Relaxed crystal structures

BaBS3 (P21/c), relaxed in r2SCAN+rVV10:
{"group": "P2_1/c", "cell": {"a": 4.373, "b": 8.97, "c": 13.675, "beta": 110.49}, "sites": [["Ba", "4e", 0.432, 0.4561, 0.1802], ["B", "4e", -0.1021, 0.1782, 0.1073], ["S", "4e", 0.0022, 0.9917, 0.0762], ["S", "4e", -0.2411, 0.3306, 0.0198], ["S", "4e", 0.9852, 0.1989, 0.2476]]}

BaAu2SnS4 (C2221), relaxed in r2SCAN+rVV10:
{"group": "C222_1", "cell": {"a": 6.709, "b": 10.991, "c": 10.955}, "sites": [["Ba", "4b", 0, 0.2201, 0.25], ["Au", "8c", 0.003, 0.0932, 0.5971], ["Sn", "4a", 0.499, 0, 0], ["S", "8c", 0.2152, 0.3222, 0.0055], ["S", "8c", 0.2137, 0.4885, 0.3202]]}

BaLa2ZnS5 (I4/mcm), relaxed in r2SCAN+rVV10:
{"group": "I4/mcm", "cell": {"a": 7.963, "c": 13.617}, "sites": [["Ba", "4a", 0, 0, 0.25], ["La", "8h", 0.1624, 0.6624, 0], ["Zn", "4b", 0, 0.5, 0.25], ["S", "4c", 0, 0, 0], ["S", "16l", 0.1504, 0.6504, 0.3629]]}

KBaVS4 (Pnma), relaxed in r2SCAN+rVV10:
{"group": "Pnma", "cell": {"a": 9.141, "b": 6.698, "c": 12.097}, "sites": [["Ba", "4c", 0.0299, 0.25, 0.1694], ["K", "4c", 0.3566, 0.25, 0.904], ["V", "4c", 0.2607, 0.25, 0.576], ["S", "4c", -0.0044, 0.25, 0.9034], ["S", "4c", 0.2019, 0.25, 0.4044], ["S", "8d", 0.1681, 0.505, 0.6525]]}
